Relaxed structures: R-3 La4Ti3O12(0001) on Pnma SnSe(100)

3 cells of La4Ti3O12(0001) on 4 of SnSe(100), with [1-100] along [001]; the film is strained by −1.2% and −4.1% in the plane and +2.4% along its normal. The learned potential PET-MAD placed the film on the substrate, for up to three pairs of terminations. DFT then relaxed up to 6 Å on each side of the interface, with the rest of the substrate held and the rest of the film rigid, and the same atoms of each slab alone.

The interface (36 La, 108 O, 32 Se, 32 Sn and 27 Ti atoms), relaxed in r2SCAN+rVV10:
235
Lattice="0 9.2161 0 -8.2244 -4.6081 0 0 0 61.44" pbc="T T F"
Sn -5.156 -0.482 6.862
Sn -1.044 -0.482 6.862
Sn -5.156 4.126 6.862
Sn -1.044 4.126 6.862
Se -7.212 -2.338 7.168
Se -7.212 2.27 7.168
Se -3.1 2.27 7.168
Se -3.1 6.878 7.168
Se -5.158 -0.033 9.565
Se -1.046 -0.033 9.565
Se -5.158 4.575 9.565
Se -1.046 4.575 9.565
Sn -7.215 -2.798 9.867
Sn -7.215 1.81 9.867
Sn -3.103 1.81 9.867
Sn -3.103 6.418 9.867
Sn -5.14 -1.739 12.627
Sn -5.14 2.869 12.627
Sn -1.028 2.869 12.627
Sn -1.028 7.477 12.627
Se -7.196 0.089 12.962
Se -3.084 0.089 12.962
Se -7.196 4.697 12.962
Se -3.084 4.697 12.962
Se -5.14 -2.216 15.351
Se -5.14 2.393 15.351
Se -1.028 2.393 15.351
Se -1.028 7.001 15.351
Sn -7.196 0.565 15.687
Sn -3.084 0.565 15.687
Sn -7.196 5.173 15.687
Sn -3.084 5.173 15.687
Sn -5.14 -0.565 18.37
Sn -1.028 -0.565 18.37
Sn -5.14 4.043 18.37
Sn -1.028 4.043 18.37
Se -7.196 -2.393 18.705
Se -7.196 2.215 18.705
Se -3.084 2.216 18.705
Se -3.084 6.824 18.705
Se -5.14 -0.089 21.094
Se -1.028 -0.089 21.094
Se -5.14 4.52 21.094
Se -1.028 4.519 21.094
Sn -7.196 -2.869 21.43
Sn -7.196 1.739 21.43
Sn -3.084 1.739 21.43
Sn -3.084 6.347 21.43
Sn -5.053 3.011 23.998
Sn -1.047 7.446 24.107
Sn -1.065 2.95 24.18
Sn -5.155 -1.835 24.278
Se -3.089 0.039 24.432
Se -7.175 0.115 24.442
Se -7.2 4.683 24.432
Se -3.07 4.789 24.451
Se -5.079 2.356 26.81
Se -0.988 2.369 26.894
Se -1.011 6.999 26.926
Se -5.193 -2.18 27.006
Sn -3.057 0.504 27.095
Sn -7.13 0.605 27.086
Sn -7.209 5.051 27.17
Sn -3.068 5.277 27.638
O -3.06 6.035 29.639
La -7.287 -1.414 29.802
O -5.838 1.108 29.94
O -0.338 1.166 29.939
La -4.593 3.075 29.909
La -1.649 7.964 29.937
O -3.062 0.661 30.25
O -7.608 3.23 30.199
O -2.293 3.29 30.217
O -5.694 5.196 30.15
O -0.308 5.178 30.246
O -5.06 -1.352 30.284
Ti -4.45 6.299 30.904
Ti -7.225 1.616 30.982
Ti -1.748 1.732 30.971
O -3.007 7.248 32.024
O -5.775 2.653 32.098
O -0.298 2.695 32.074
La -7.165 4.746 32.115
La -4.456 0.114 32.165
O -4.078 4.74 32.249
La -1.694 4.743 32.2
O -1.34 0.138 32.293
O -6.839 0.161 32.37
O -5.807 -2.441 32.494
O -3.063 2.188 32.517
O -0.334 6.815 32.48
Ti -7.175 -1.421 33.4
Ti -4.44 3.211 33.397
Ti -1.692 7.82 33.4
O -3.112 -0.443 34.364
O -5.84 4.184 34.373
O -0.363 4.165 34.393
O -7.583 -2.982 34.457
O -4.826 1.645 34.473
O -2.088 6.242 34.451
La -7.221 1.666 34.633
La -1.745 1.676 34.641
O -3.108 3.749 34.642
La -4.482 6.277 34.639
O -5.849 -0.89 34.659
O -0.376 8.332 34.656
Ti -4.485 0.154 35.818
Ti -7.226 4.763 35.818
Ti -1.743 4.763 35.818
O -4.158 -1.435 36.677
O -6.026 0.695 36.688
O -0.542 0.695 36.688
O -3.218 1.206 36.666
O -6.9 3.173 36.677
O -1.417 3.173 36.677
O -3.284 5.303 36.688
O -5.959 5.814 36.666
O -0.476 5.814 36.666
La -7.235 -1.384 36.988
La -4.493 3.224 36.988
La -1.752 7.832 36.988
La -7.211 1.696 38.709
La -1.728 1.696 38.709
La -4.47 6.304 38.709
O -7.542 -2.863 39.016
O -5.744 -0.891 39.028
O -2.938 -0.386 39.008
O -4.801 1.745 39.016
O -3.003 3.717 39.028
O -5.679 4.223 39.008
O -0.197 4.223 39.008
O -2.059 6.353 39.016
O -0.261 8.325 39.028
Ti -4.477 0.158 39.878
Ti -7.218 4.766 39.878
Ti -1.736 4.766 39.878
La -7.231 -1.375 41.067
La -4.49 3.233 41.067
La -1.748 7.841 41.067
O -4.182 -1.36 41.209
O -5.965 0.696 41.211
O -0.482 0.696 41.211
O -3.223 1.167 41.163
O -6.923 3.248 41.209
O -1.44 3.248 41.209
O -3.223 5.304 41.211
O -5.965 5.775 41.163
O -0.482 5.775 41.163
Ti -7.222 1.693 42.297
Ti -1.739 1.693 42.297
Ti -4.48 6.301 42.297
O -5.738 -1.92 43.384
O -7.518 0.135 43.385
O -2.035 0.135 43.385
O -5.734 2.223 43.424
O -0.252 2.223 43.424
O -2.997 2.688 43.384
O -4.776 4.743 43.385
O -2.993 6.831 43.424
O -0.255 7.296 43.384
La -4.471 0.151 43.527
La -7.213 4.759 43.527
La -1.73 4.759 43.527
Ti -7.226 -1.381 44.715
Ti -4.485 3.227 44.715
Ti -1.743 7.835 44.715
O -6.9 -2.971 45.575
O -3.284 -0.841 45.586
O -5.959 -0.33 45.564
O -4.158 1.637 45.575
O -6.026 3.767 45.586
O -0.542 3.767 45.586
O -3.218 4.278 45.564
O -1.417 6.245 45.575
O -0.476 8.886 45.564
La -7.235 1.688 45.886
La -1.752 1.688 45.886
La -4.493 6.296 45.886
La -4.47 0.159 47.607
La -7.211 4.768 47.607
La -1.728 4.768 47.607
O -5.679 -1.922 47.906
O -7.542 0.209 47.914
O -2.059 0.209 47.914
O -5.744 2.181 47.926
O -0.261 2.181 47.926
O -2.938 2.687 47.906
O -4.801 4.817 47.914
O -3.003 6.789 47.926
O -0.197 7.295 47.906
Ti -7.218 -1.378 48.776
Ti -4.477 3.23 48.776
Ti -1.736 7.838 48.776
O -5.882 -0.325 49.94
O -3.14 4.283 49.94
O -0.399 8.891 49.94
La -7.231 1.697 49.965
La -1.748 1.697 49.965
La -4.49 6.305 49.965
O -6.878 -2.858 50.142
O -4.137 1.75 50.142
O -1.395 6.358 50.142
O -3.152 -0.809 50.171
O -5.894 3.799 50.171
O -0.411 3.799 50.171
Ti -4.516 0.164 51.163
Ti -7.258 4.772 51.163
Ti -1.775 4.772 51.163
O -4.89 -1.4 52.242
O -5.83 1.171 52.179
O -0.347 1.171 52.179
O -7.631 3.208 52.242
O -2.148 3.208 52.242
O -3.088 5.779 52.179
La -7.265 -1.375 52.479
O -3.143 0.639 52.469
La -4.523 3.233 52.479
O -5.884 5.247 52.469
O -0.402 5.247 52.469
La -1.782 7.841 52.479
Ti -7.269 1.711 53.639
Ti -1.786 1.712 53.639
Ti -4.527 6.32 53.639
O -3.288 -1.772 54.385
O -6.776 0.157 54.433
O -1.293 0.158 54.433
O -6.03 2.836 54.385
O -0.547 2.836 54.385
O -4.034 4.766 54.433
O -6.018 -2.435 54.567
La -4.489 0.195 54.569
O -3.276 2.173 54.567
La -7.231 4.803 54.569
La -1.748 4.803 54.569
O -0.535 6.781 54.567

The strained slab of R-3 La4Ti3O12(0001) alone (36 La, 108 O and 27 Ti atoms), relaxed in r2SCAN+rVV10:
171
Lattice="0 9.2161 0 -8.2244 -4.6081 0 0 0 38.4" pbc="T T F"
La -7.216 -1.432 6.946
O -5.703 1.21 6.929
O -0.221 1.209 6.928
La -4.476 3.177 6.945
O -2.961 5.819 6.928
La -1.733 7.786 6.946
O -4.937 -1.388 7.071
O -2.953 0.54 7.098
O -7.678 3.22 7.07
O -2.197 3.22 7.071
O -5.695 5.149 7.097
O -0.211 5.147 7.097
Ti -7.197 1.653 7.855
Ti -1.714 1.654 7.855
Ti -4.455 6.262 7.855
La -4.462 0.124 9.04
La -7.204 4.732 9.04
La -1.721 4.732 9.039
O -5.876 2.691 9.091
O -0.393 2.691 9.091
O -3.135 7.299 9.092
O -6.859 0.137 9.226
O -1.376 0.136 9.225
O -4.117 4.744 9.224
O -5.917 -2.416 9.303
O -3.176 2.192 9.304
O -0.435 6.8 9.302
Ti -7.203 -1.406 10.338
Ti -4.462 3.202 10.338
Ti -1.72 7.811 10.339
O -3.057 -0.408 11.348
O -5.798 4.2 11.347
O -0.316 4.199 11.347
O -7.56 -2.964 11.396
O -4.818 1.645 11.397
O -2.076 6.253 11.397
O -5.802 -0.883 11.521
La -7.224 1.67 11.544
La -1.741 1.671 11.544
O -3.061 3.725 11.521
La -4.482 6.278 11.544
O -0.319 8.333 11.521
Ti -4.486 0.15 12.735
Ti -7.228 4.758 12.735
Ti -1.745 4.758 12.735
O -4.16 -1.439 13.595
O -6.027 0.691 13.605
O -0.544 0.691 13.605
O -3.219 1.202 13.584
O -6.901 3.169 13.595
O -1.418 3.169 13.595
O -3.285 5.299 13.605
O -5.961 5.81 13.584
O -0.478 5.81 13.584
La -7.236 -1.388 13.905
La -4.495 3.22 13.905
La -1.753 7.828 13.905
La -7.213 1.691 15.626
La -1.73 1.691 15.626
La -4.471 6.3 15.626
O -7.544 -2.867 15.933
O -5.746 -0.896 15.945
O -2.939 -0.39 15.926
O -4.802 1.741 15.933
O -3.004 3.713 15.945
O -5.681 4.218 15.926
O -0.198 4.219 15.926
O -2.061 6.349 15.933
O -0.263 8.321 15.945
Ti -4.479 0.154 16.796
Ti -7.22 4.762 16.796
Ti -1.737 4.762 16.796
La -7.232 -1.379 17.985
La -4.491 3.229 17.985
La -1.75 7.837 17.985
O -4.183 -1.364 18.126
O -5.966 0.691 18.129
O -0.483 0.692 18.129
O -3.225 1.163 18.08
O -6.925 3.244 18.126
O -1.442 3.244 18.126
O -3.225 5.3 18.129
O -5.966 5.771 18.08
O -0.483 5.771 18.08
Ti -7.223 1.688 19.214
Ti -1.74 1.688 19.214
Ti -4.482 6.296 19.214
O -5.74 -1.924 20.302
O -7.519 0.131 20.302
O -2.036 0.131 20.302
O -5.736 2.219 20.342
O -0.253 2.219 20.342
O -2.998 2.684 20.302
O -4.778 4.739 20.302
O -2.994 6.827 20.342
O -0.257 7.292 20.302
La -4.473 0.147 20.445
La -7.214 4.755 20.445
La -1.731 4.755 20.445
Ti -7.228 -1.386 21.633
Ti -4.486 3.222 21.633
Ti -1.745 7.831 21.633
O -6.901 -2.975 22.493
O -3.285 -0.845 22.503
O -5.961 -0.335 22.482
O -4.16 1.633 22.493
O -6.027 3.763 22.503
O -0.544 3.763 22.503
O -3.219 4.274 22.482
O -1.418 6.241 22.493
O -0.478 8.882 22.482
La -7.236 1.684 22.803
La -1.753 1.684 22.803
La -4.495 6.292 22.803
La -4.471 0.155 24.524
La -7.213 4.763 24.524
La -1.73 4.764 24.524
O -5.681 -1.926 24.824
O -7.544 0.205 24.831
O -2.061 0.205 24.831
O -5.746 2.176 24.843
O -0.263 2.176 24.843
O -2.939 2.683 24.824
O -4.802 4.813 24.831
O -3.004 6.785 24.843
O -0.198 7.291 24.824
Ti -7.22 -1.382 25.694
Ti -4.479 3.225 25.694
Ti -1.737 7.834 25.694
O -5.883 -0.329 26.857
La -7.232 1.693 26.883
La -1.75 1.693 26.883
O -3.142 4.279 26.857
La -4.491 6.301 26.883
O -0.4 8.887 26.857
O -6.88 -2.862 27.059
O -3.154 -0.813 27.089
O -4.138 1.746 27.059
O -5.895 3.795 27.089
O -0.412 3.795 27.089
O -1.397 6.354 27.059
Ti -4.517 0.16 28.08
Ti -7.259 4.768 28.08
Ti -1.776 4.768 28.08
O -5.831 1.167 29.096
O -0.348 1.167 29.096
O -3.09 5.775 29.096
O -4.891 -1.404 29.16
O -7.633 3.204 29.16
O -2.15 3.204 29.16
La -7.266 -1.379 29.397
O -3.144 0.635 29.386
La -4.525 3.229 29.397
O -5.886 5.243 29.386
O -0.403 5.243 29.386
La -1.783 7.837 29.397
Ti -7.27 1.707 30.556
Ti -1.787 1.707 30.556
Ti -4.529 6.316 30.556
O -3.29 -1.776 31.302
O -6.031 2.832 31.302
O -0.548 2.832 31.302
O -6.777 0.153 31.35
O -1.294 0.153 31.35
O -4.035 4.761 31.35
O -6.019 -2.439 31.485
La -4.491 0.191 31.487
O -3.278 2.169 31.485
La -7.232 4.799 31.487
La -1.749 4.799 31.487
O -0.536 6.777 31.485
